Relaxed structures: amorphous La0.8Si0.2O1.37N0.15 on GaN

The learned potential PET-MAD made the insulator by melting and quenching. DFT then relaxed each cell, the stacks only partly.

A periodic stack with two interfaces, and hydrogen caps where the channel is cut (Ga120H18La32N126O64Si8), relaxed in r2SCAN:
368
Lattice="9.5674 5.5237 0 -9.5674 5.5237 0 0 0 47.8388" pbc="T T T"
Ga 3.171 5.507 0.019
Ga -1.548 8.251 0.046
Ga -1.553 2.747 0.058
Ga -4.726 2.796 0.109
Ga 1.606 8.261 0.125
Ga 0.011 5.486 0.165
N 0.039 1.856 0.646
N -7.967 4.61 0.6
N 4.793 4.599 0.613
N -6.335 7.357 0.611
N -3.152 7.351 0.621
N 3.235 7.375 0.645
N -1.574 10.097 0.626
N -4.77 4.636 0.655
N -1.599 4.59 0.683
N 1.61 4.575 0.687
N 0.018 7.343 0.734
N 6.416 7.336 0.666
Ga 0.01 1.846 2.588
Ga -7.971 4.615 2.568
Ga -4.786 4.618 2.593
Ga -1.604 4.601 2.615
Ga 1.601 4.592 2.613
Ga 4.788 4.598 2.565
Ga -6.37 7.365 2.558
Ga -3.189 7.362 2.577
Ga -0.003 7.366 2.648
Ga 3.198 7.363 2.606
Ga 6.387 7.355 2.603
Ga -1.592 10.126 2.58
N 0 0 3.237
N -4.784 2.762 3.237
N -1.595 2.762 3.237
N 1.595 2.762 3.237
N 4.784 2.762 3.237
N -6.378 5.524 3.237
N -3.189 5.524 3.237
N 0 5.524 3.237
N 3.189 5.524 3.237
N 6.378 5.524 3.237
N -1.595 8.286 3.237
N 1.595 8.286 3.237
Ga 0 0 5.194
Ga -4.784 2.762 5.194
Ga -1.595 2.762 5.194
Ga 1.595 2.762 5.194
Ga 4.784 2.762 5.194
Ga -6.378 5.524 5.194
Ga -3.189 5.524 5.194
Ga 0 5.524 5.194
Ga 3.189 5.524 5.194
Ga 6.378 5.524 5.194
Ga -1.595 8.286 5.194
Ga 1.595 8.286 5.194
N -3.189 1.841 5.835
N 0 1.841 5.835
N 3.189 1.841 5.835
N -7.973 4.603 5.835
N -4.784 4.603 5.835
N -1.595 4.603 5.835
N 1.595 4.603 5.835
N 4.784 4.603 5.835
N 7.973 4.603 5.835
N -3.189 7.365 5.835
N 0 7.365 5.835
N 3.189 7.365 5.835
Ga -3.189 1.841 7.792
Ga 0 1.841 7.792
Ga 3.189 1.841 7.792
Ga -7.973 4.603 7.792
Ga -4.784 4.603 7.792
Ga -1.595 4.603 7.792
Ga 1.595 4.603 7.792
Ga 4.784 4.603 7.792
Ga 7.973 4.603 7.792
Ga -3.189 7.365 7.792
Ga 0 7.365 7.792
Ga 3.189 7.365 7.792
N 0 0 8.432
N -4.784 2.762 8.432
N -1.595 2.762 8.432
N 1.595 2.762 8.432
N 4.784 2.762 8.432
N -6.378 5.524 8.432
N -3.189 5.524 8.432
N 0 5.524 8.432
N 3.189 5.524 8.432
N 6.378 5.524 8.432
N -1.595 8.286 8.432
N 1.595 8.286 8.432
Ga 0 0 10.389
Ga -4.784 2.762 10.389
Ga -1.595 2.762 10.389
Ga 1.595 2.762 10.389
Ga 4.784 2.762 10.389
Ga -6.378 5.524 10.389
Ga -3.189 5.524 10.389
Ga 0 5.524 10.389
Ga 3.189 5.524 10.389
Ga 6.378 5.524 10.389
Ga -1.595 8.286 10.389
Ga 1.595 8.286 10.389
N -3.189 1.841 11.029
N 0 1.841 11.029
N 3.189 1.841 11.029
N -7.973 4.603 11.029
N -4.784 4.603 11.029
N -1.595 4.603 11.029
N 1.595 4.603 11.029
N 4.784 4.603 11.029
N 7.973 4.603 11.029
N -3.189 7.365 11.029
N 0 7.365 11.029
N 3.189 7.365 11.029
H -3.189 1.841 12.049
H 0 1.841 12.049
H 3.189 1.841 12.049
H -7.973 4.603 12.049
H -1.595 4.603 12.049
H 4.784 4.603 12.049
H -3.189 7.365 12.049
H 0 7.365 12.049
H 3.189 7.365 12.049
H -3.189 1.841 16.009
H 0 1.841 16.009
H 3.189 1.841 16.009
H -7.973 4.603 16.009
H -1.595 4.603 16.009
H 4.784 4.603 16.009
H -3.189 7.365 16.009
H 0 7.365 16.009
H 3.189 7.365 16.009
N -3.189 1.841 17.029
N 0 1.841 17.029
N 3.189 1.841 17.029
N -7.973 4.603 17.029
N -4.784 4.603 17.029
N -1.595 4.603 17.029
N 1.595 4.603 17.029
N 4.784 4.603 17.029
N 7.973 4.603 17.029
N -3.189 7.365 17.029
N 0 7.365 17.029
N 3.189 7.365 17.029
Ga 0 0 17.669
Ga -4.784 2.762 17.669
Ga -1.595 2.762 17.669
Ga 1.595 2.762 17.669
Ga 4.784 2.762 17.669
Ga -6.378 5.524 17.669
Ga -3.189 5.524 17.669
Ga 0 5.524 17.669
Ga 3.189 5.524 17.669
Ga 6.378 5.524 17.669
Ga -1.595 8.286 17.669
Ga 1.595 8.286 17.669
N 0 0 19.626
N -4.784 2.762 19.626
N -1.595 2.762 19.626
N 1.595 2.762 19.626
N 4.784 2.762 19.626
N -6.378 5.524 19.626
N -3.189 5.524 19.626
N 0 5.524 19.626
N 3.189 5.524 19.626
N 6.378 5.524 19.626
N -1.595 8.286 19.626
N 1.595 8.286 19.626
Ga -3.189 1.841 20.266
Ga 0 1.841 20.266
Ga 3.189 1.841 20.266
Ga -7.973 4.603 20.266
Ga -4.784 4.603 20.266
Ga -1.595 4.603 20.266
Ga 1.595 4.603 20.266
Ga 4.784 4.603 20.266
Ga 7.973 4.603 20.266
Ga -3.189 7.365 20.266
Ga 0 7.365 20.266
Ga 3.189 7.365 20.266
N -3.189 1.841 22.223
N 0 1.841 22.223
N 3.189 1.841 22.223
N -7.973 4.603 22.223
N -4.784 4.603 22.223
N -1.595 4.603 22.223
N 1.595 4.603 22.223
N 4.784 4.603 22.223
N 7.973 4.603 22.223
N -3.189 7.365 22.223
N 0 7.365 22.223
N 3.189 7.365 22.223
Ga 0 0 22.863
Ga -4.784 2.762 22.863
Ga -1.595 2.762 22.863
Ga 1.595 2.762 22.863
Ga 4.784 2.762 22.863
Ga -6.378 5.524 22.863
Ga -3.189 5.524 22.863
Ga 0 5.524 22.863
Ga 3.189 5.524 22.863
Ga 6.378 5.524 22.863
Ga -1.595 8.286 22.863
Ga 1.595 8.286 22.863
N 0 0 24.82
N -4.784 2.762 24.82
N -1.595 2.762 24.82
N 1.595 2.762 24.82
N 4.784 2.762 24.82
N -6.378 5.524 24.82
N -3.189 5.524 24.82
N 0 5.524 24.82
N 3.189 5.524 24.82
N 6.378 5.524 24.82
N -1.595 8.286 24.82
N 1.595 8.286 24.82
Ga -3.191 1.868 25.435
Ga 4.768 4.597 25.407
Ga 7.991 4.619 25.406
Ga -3.222 7.358 25.445
Ga 3.181 7.377 25.444
Ga -0.002 1.849 25.491
Ga 3.166 1.834 25.474
Ga -7.962 4.601 25.518
Ga -4.78 4.607 25.487
Ga -1.593 4.606 25.483
Ga 1.591 4.583 25.485
Ga 0.026 7.352 25.476
N 4.771 4.634 27.346
N 3.144 7.397 27.346
N 3.128 1.824 27.384
N -0.065 1.85 27.413
N -4.726 4.6 27.433
N -1.594 4.627 27.411
N 1.606 4.555 27.424
N 7.97 4.625 27.413
N -3.273 7.421 27.424
N 6.344 7.38 27.401
N -7.96 4.604 27.465
N -0.026 7.362 27.487
Ga 6.353 5.543 27.745
Ga -1.643 8.296 27.742
Ga 3.17 5.554 27.942
Ga 4.726 8.278 28.024
Ga 0.028 0.038 28.124
Ga -1.626 2.795 28.095
Ga 4.641 2.823 28.061
Ga -6.324 5.539 28.104
Ga 0.023 5.451 28.118
Ga -3.154 5.571 28.102
Ga 1.547 2.693 28.169
Ga 1.598 8.298 28.209
O 3.268 5.808 29.742
O 4.142 3.141 29.761
O -2.017 2.85 29.872
O 0.153 5.347 29.922
O 9.517 5.5 29.906
O -5.992 5.576 29.888
O -2.921 5.901 29.903
O 4.526 8.1 29.883
O 1.226 2.546 29.965
N 1.756 8.122 30.083
Si 3.196 7.277 30.483
La -0.862 6.929 31.13
O -2.3 8.774 31.134
La -3.533 3.991 31.19
La 2.091 4.244 31.187
La -7.758 4.756 31.232
La -4.717 7.212 31.259
La -0.722 1.744 31.472
O 6.659 5.771 32.016
N 3.379 6.918 32.14
Si 7.51 4.413 32.242
O -0.478 10.365 32.468
O -2.219 3.153 32.744
O 3.905 3.524 32.721
N -6.122 5.788 32.734
O -2.499 6.02 32.782
O 0.724 6.2 32.782
O 0.72 3.136 32.9
Si 2.066 7.048 33.223
O 1.702 8.631 33.455
La 4.903 5.433 33.638
O -2.499 9.374 33.746
La -0.98 4.588 33.998
La 2.572 2.085 34.231
La -5.722 4.188 34.435
O 2.651 6.372 34.607
La -3.401 7.288 34.78
La -0.032 9.728 34.77
O 0.832 0.708 35.075
N -5.268 6.054 35.526
O 4.663 3.806 35.584
O -1.512 6.437 35.642
O 5.164 7.614 35.652
O -2.092 3.558 36.051
O 2.171 9.216 36.516
Si -3.309 2.688 36.696
N 2.258 2.79 36.801
La 2.874 6.981 36.8
O -1.076 10.202 36.775
La -0.13 1.732 36.979
Si 3.795 3.475 36.957
La -6.464 6.004 37.5
O -2.621 1.52 37.608
O -4.241 3.622 37.762
O 3.761 4.937 37.79
La -1.284 5.603 37.818
La 6.443 4.579 37.908
O -4.748 8.082 37.908
O 0.921 6.617 38.017
La 0.346 9.078 38.348
O -8.666 5.936 38.6
N -0.456 3.584 38.722
O -1.871 8.57 39.134
La 1.777 4.113 39.231
Si -4.274 4.278 39.278
O -3.138 5.431 39.395
O -5.688 4.99 39.614
La -1.889 2.142 39.974
O 6.399 5.525 40.024
O 2.952 2.417 40.366
O -4.01 3.125 40.388
La -4.38 7.323 40.437
O 0.67 9.24 40.614
O 2.249 5.595 40.98
La -7.826 6.017 41.268
La -1.569 9.842 41.316
O -0.655 1.082 41.528
La 4.512 5.2 41.676
La 1.569 7.547 41.95
O -3.455 8.66 42.081
O -5.18 6.196 42.377
La -4.846 3.946 42.469
O -7.124 4.115 42.695
O 3.796 7.231 42.735
O 6.33 5.741 43.223
O 1.379 1.243 43.534
O -0.781 9.907 43.583
O 3.682 4.224 43.675
O -3.04 3.361 43.914
O 0.378 6.949 43.962
La -1.131 1.215 44.087
La -5.99 7.269 44.423
La -2.888 9.126 44.476
La 1.574 4.522 44.583
La 1.348 10.053 44.749
La 4.679 6.49 44.813
Si -3.035 3.7 45.498
Si 0.07 7.164 45.536
O -6.408 5.503 45.918
O -0.138 0.222 46.001
O -1.705 2.897 46.04
O 1.782 2.866 45.973
O -3.091 5.237 45.97
O 6.447 5.46 45.962
O 2.976 5.616 46.045
O -1.272 7.988 45.994
O -4.484 8.192 45.961
O -4.401 2.942 46.094
O 1.34 8.044 46.12
O 0.038 5.66 46.152
Ga -0.014 0.033 47.8
Ga 1.643 2.748 47.791
Ga -6.351 5.528 47.756
Ga -3.166 5.528 47.811
Ga 6.41 5.499 47.8
Ga -4.743 8.281 47.765

A periodic stack with two interfaces, and hydrogen caps where the channel is cut (Ga120H18La32N126O64Si8), relaxed in r2SCAN:
368
Lattice="9.5674 5.5237 0 -9.5674 5.5237 0 0 0 47.4633" pbc="T T T"
Ga -1.717 8.29 0.006
Ga 0.019 10.964 0.016
Ga -1.587 2.702 0.315
Ga -4.791 2.766 0.539
N 3.144 1.845 0.619
N -7.929 4.578 0.607
N -1.491 4.571 0.632
N 4.916 4.585 0.612
N 1.657 4.69 0.586
N -3.239 7.235 0.622
N -0.019 7.428 0.562
N 0.012 1.778 0.664
N -4.799 4.618 0.706
N 3.181 7.347 0.671
N -1.585 10.124 0.681
N 6.371 7.365 0.771
Ga 1.597 4.623 2.538
Ga -0.004 7.375 2.524
Ga 0.023 1.821 2.623
Ga 3.185 1.844 2.56
Ga -1.572 4.623 2.596
Ga 4.806 4.596 2.553
Ga 3.145 7.342 2.634
Ga -3.2 7.354 2.566
Ga -1.594 10.124 2.592
Ga 1.604 10.118 2.555
Ga -4.789 4.647 2.652
Ga 6.391 7.34 2.713
N 0 0 3.237
N -4.784 2.762 3.237
N -1.595 2.762 3.237
N 1.595 2.762 3.237
N 4.784 2.762 3.237
N -6.378 5.524 3.237
N -3.189 5.524 3.237
N 0 5.524 3.237
N 3.189 5.524 3.237
N 6.378 5.524 3.237
N -1.595 8.286 3.237
N 1.595 8.286 3.237
Ga 0 0 5.194
Ga -4.784 2.762 5.194
Ga -1.595 2.762 5.194
Ga 1.595 2.762 5.194
Ga 4.784 2.762 5.194
Ga -6.378 5.524 5.194
Ga -3.189 5.524 5.194
Ga 0 5.524 5.194
Ga 3.189 5.524 5.194
Ga 6.378 5.524 5.194
Ga -1.595 8.286 5.194
Ga 1.595 8.286 5.194
N -3.189 1.841 5.835
N 0 1.841 5.835
N 3.189 1.841 5.835
N -7.973 4.603 5.835
N -4.784 4.603 5.835
N -1.595 4.603 5.835
N 1.595 4.603 5.835
N 4.784 4.603 5.835
N 7.973 4.603 5.835
N -3.189 7.365 5.835
N 0 7.365 5.835
N 3.189 7.365 5.835
Ga -3.189 1.841 7.792
Ga 0 1.841 7.792
Ga 3.189 1.841 7.792
Ga -7.973 4.603 7.792
Ga -4.784 4.603 7.792
Ga -1.595 4.603 7.792
Ga 1.595 4.603 7.792
Ga 4.784 4.603 7.792
Ga 7.973 4.603 7.792
Ga -3.189 7.365 7.792
Ga 0 7.365 7.792
Ga 3.189 7.365 7.792
N 0 0 8.432
N -4.784 2.762 8.432
N -1.595 2.762 8.432
N 1.595 2.762 8.432
N 4.784 2.762 8.432
N -6.378 5.524 8.432
N -3.189 5.524 8.432
N 0 5.524 8.432
N 3.189 5.524 8.432
N 6.378 5.524 8.432
N -1.595 8.286 8.432
N 1.595 8.286 8.432
Ga 0 0 10.389
Ga -4.784 2.762 10.389
Ga -1.595 2.762 10.389
Ga 1.595 2.762 10.389
Ga 4.784 2.762 10.389
Ga -6.378 5.524 10.389
Ga -3.189 5.524 10.389
Ga 0 5.524 10.389
Ga 3.189 5.524 10.389
Ga 6.378 5.524 10.389
Ga -1.595 8.286 10.389
Ga 1.595 8.286 10.389
N -3.189 1.841 11.029
N 0 1.841 11.029
N 3.189 1.841 11.029
N -7.973 4.603 11.029
N -4.784 4.603 11.029
N -1.595 4.603 11.029
N 1.595 4.603 11.029
N 4.784 4.603 11.029
N 7.973 4.603 11.029
N -3.189 7.365 11.029
N 0 7.365 11.029
N 3.189 7.365 11.029
H -3.189 1.841 12.049
H 0 1.841 12.049
H 3.189 1.841 12.049
H -7.973 4.603 12.049
H -1.595 4.603 12.049
H 4.784 4.603 12.049
H -3.189 7.365 12.049
H 0 7.365 12.049
H 3.189 7.365 12.049
H -3.189 1.841 16.009
H 0 1.841 16.009
H 3.189 1.841 16.009
H -7.973 4.603 16.009
H -1.595 4.603 16.009
H 4.784 4.603 16.009
H -3.189 7.365 16.009
H 0 7.365 16.009
H 3.189 7.365 16.009
N -3.189 1.841 17.029
N 0 1.841 17.029
N 3.189 1.841 17.029
N -7.973 4.603 17.029
N -4.784 4.603 17.029
N -1.595 4.603 17.029
N 1.595 4.603 17.029
N 4.784 4.603 17.029
N 7.973 4.603 17.029
N -3.189 7.365 17.029
N 0 7.365 17.029
N 3.189 7.365 17.029
Ga 0 0 17.669
Ga -4.784 2.762 17.669
Ga -1.595 2.762 17.669
Ga 1.595 2.762 17.669
Ga 4.784 2.762 17.669
Ga -6.378 5.524 17.669
Ga -3.189 5.524 17.669
Ga 0 5.524 17.669
Ga 3.189 5.524 17.669
Ga 6.378 5.524 17.669
Ga -1.595 8.286 17.669
Ga 1.595 8.286 17.669
N 0 0 19.626
N -4.784 2.762 19.626
N -1.595 2.762 19.626
N 1.595 2.762 19.626
N 4.784 2.762 19.626
N -6.378 5.524 19.626
N -3.189 5.524 19.626
N 0 5.524 19.626
N 3.189 5.524 19.626
N 6.378 5.524 19.626
N -1.595 8.286 19.626
N 1.595 8.286 19.626
Ga -3.189 1.841 20.266
Ga 0 1.841 20.266
Ga 3.189 1.841 20.266
Ga -7.973 4.603 20.266
Ga -4.784 4.603 20.266
Ga -1.595 4.603 20.266
Ga 1.595 4.603 20.266
Ga 4.784 4.603 20.266
Ga 7.973 4.603 20.266
Ga -3.189 7.365 20.266
Ga 0 7.365 20.266
Ga 3.189 7.365 20.266
N -3.189 1.841 22.223
N 0 1.841 22.223
N 3.189 1.841 22.223
N -7.973 4.603 22.223
N -4.784 4.603 22.223
N -1.595 4.603 22.223
N 1.595 4.603 22.223
N 4.784 4.603 22.223
N 7.973 4.603 22.223
N -3.189 7.365 22.223
N 0 7.365 22.223
N 3.189 7.365 22.223
Ga 0 0 22.863
Ga -4.784 2.762 22.863
Ga -1.595 2.762 22.863
Ga 1.595 2.762 22.863
Ga 4.784 2.762 22.863
Ga -6.378 5.524 22.863
Ga -3.189 5.524 22.863
Ga 0 5.524 22.863
Ga 3.189 5.524 22.863
Ga 6.378 5.524 22.863
Ga -1.595 8.286 22.863
Ga 1.595 8.286 22.863
N 0 0 24.82
N -4.784 2.762 24.82
N -1.595 2.762 24.82
N 1.595 2.762 24.82
N 4.784 2.762 24.82
N -6.378 5.524 24.82
N -3.189 5.524 24.82
N 0 5.524 24.82
N 3.189 5.524 24.82
N 6.378 5.524 24.82
N -1.595 8.286 24.82
N 1.595 8.286 24.82
Ga 3.182 1.841 25.425
Ga -1.585 4.618 25.445
Ga 3.206 7.384 25.399
Ga 0.006 1.828 25.49
Ga -4.789 4.586 25.479
Ga 1.576 4.598 25.461
Ga 4.764 4.622 25.469
Ga 7.982 4.613 25.492
Ga -3.185 7.375 25.454
Ga 0.005 7.355 25.46
Ga 6.368 7.37 25.467
Ga 1.569 10.108 25.542
N 3.164 1.836 27.347
N 3.292 7.447 27.263
N -3.17 1.85 27.406
N -4.8 4.595 27.443
N 1.519 4.576 27.409
N 7.969 4.624 27.442
N -1.594 4.665 27.372
N 4.666 4.668 27.443
N 0.01 7.338 27.386
N -3.202 7.425 27.422
N 0.006 1.823 27.458
N 1.531 10.063 27.597
Ga -1.586 2.808 27.916
Ga 4.729 2.805 27.935
Ga -6.414 5.519 27.977
Ga 6.342 5.528 28.014
Ga -3.214 5.564 27.953
Ga 2.995 5.684 27.978
Ga -1.535 8.296 28.019
Ga 1.587 2.759 28.052
Ga 1.68 8.095 28.096
Ga 0.005 5.551 28.164
Ga 4.821 8.254 28.2
Ga 9.495 5.549 28.323
N 2.041 6.64 29.491
O -1.659 3.13 29.749
O 4.563 2.729 29.828
O -3.159 5.437 29.823
O 6.213 5.383 29.834
O -6.35 5.881 29.829
O -1.271 8.222 29.836
O 1.916 2.714 29.89
O -0.518 5.396 30.063
N 4.85 8.065 30.103
O -0.319 0.319 30.155
Si 3.23 1.923 30.39
Si -1.886 4.597 30.442
La 4.012 6.082 30.95
La -3.002 8.941 31.109
La 0.487 7.323 31.184
La -2.162 1.439 31.312
La -4.992 4.417 31.288
O -2.385 4.275 31.954
O -6.185 7.247 31.971
O 2.176 9.104 31.974
La -8.638 5.605 32.319
O 5.848 5.392 32.419
O -0.845 9.189 32.48
O 2.572 6.667 32.753
O -0.945 1.072 33.333
O -2.956 7.837 33.261
Si 2.782 8.22 33.27
O -5.265 3.296 33.394
O -0.591 6.744 33.407
Si -1.362 8.163 33.65
La -2.851 5.458 34.248
La 3.686 2.497 34.261
O -7.559 6.22 34.263
La 6.788 5.289 34.643
O 1.923 8.394 34.605
O 1.71 3.564 34.847
La 1.055 5.85 35.127
O -1.358 8.823 35.103
N -4.689 6.342 35.463
La 0.344 1.746 35.588
O -1.258 4.97 35.64
La -6.408 4.619 35.828
O 4.885 4.057 36.095
O 5.532 6.576 36.076
O 8.127 5.887 36.392
O 2.952 5.835 36.55
Si 4.519 5.522 36.795
O -8.328 5.361 36.949
O 0.326 7.065 37.099
La -0.602 9.273 37.405
O 3.809 8.508 37.477
La -4.738 7.655 37.721
O -0.337 2.739 37.771
La -1.491 5.629 37.907
La -2.502 1.508 38.15
O -2.399 7.86 38.218
O 2.338 2.658 38.254
O -5.712 5.423 38.307
O 4.871 5.61 38.412
O -3.447 4.019 38.518
La 2.233 6.952 38.524
Si -5.107 3.91 38.648
Si 0.894 3.278 38.695
O 0.671 4.888 38.802
La -8.001 5.751 39.194
O 8.63 5.586 39.357
O 1.087 8.888 39.49
O -4.589 7.689 40.068
O 0.738 2.706 40.245
N -5.527 3.286 40.181
O -1.772 5.941 40.323
O -2.785 1.959 40.591
O 2.597 5.632 40.647
La -2.561 8.174 40.772
La 4.707 6.44 41.032
La -3.341 4.268 41.138
La 3.245 3.146 41.263
La 0.277 5.199 41.29
La -0.785 1.291 41.54
La 2.168 8.922 41.656
O -8.172 5.632 41.77
O 5.192 4.402 42.064
O -1.383 3.796 42.367
O 0.743 7.188 42.579
O 1.554 3.84 42.98
O -5.725 7.39 43.023
O -2.429 7.465 42.986
O 3.715 7.31 43.071
O -4.576 4.42 43.155
O 7.969 4.813 43.513
O -0.531 1.564 43.94
La 1.987 1.458 44.229
La 2.084 5.778 44.224
La -4.029 6.443 44.314
La -0.502 8.131 44.34
La 5.633 4.363 44.354
La -1.034 3.811 44.613
Si 8.34 5.845 44.739
La -5.266 3.094 44.816
N -0.093 5.837 45.369
O 1.925 8.161 45.497
O 4.471 2.709 45.602
O -6.169 5.4 45.556
N 6.96 6.275 45.634
O 0.02 10.723 45.621
O 1.103 2.988 45.717
O 3.886 5.763 45.67
O -2.298 8.49 45.738
O -3.185 4.593 45.751
Ga 0.057 5.617 47.229
Ga 1.621 8.284 47.313
Ga -3.144 5.368 47.443
Ga -6.372 5.535 47.379
Ga 3.343 5.514 47.418
Ga 6.493 5.593 47.357
Ga -4.801 8.252 47.398
Ga 1.567 2.832 47.455
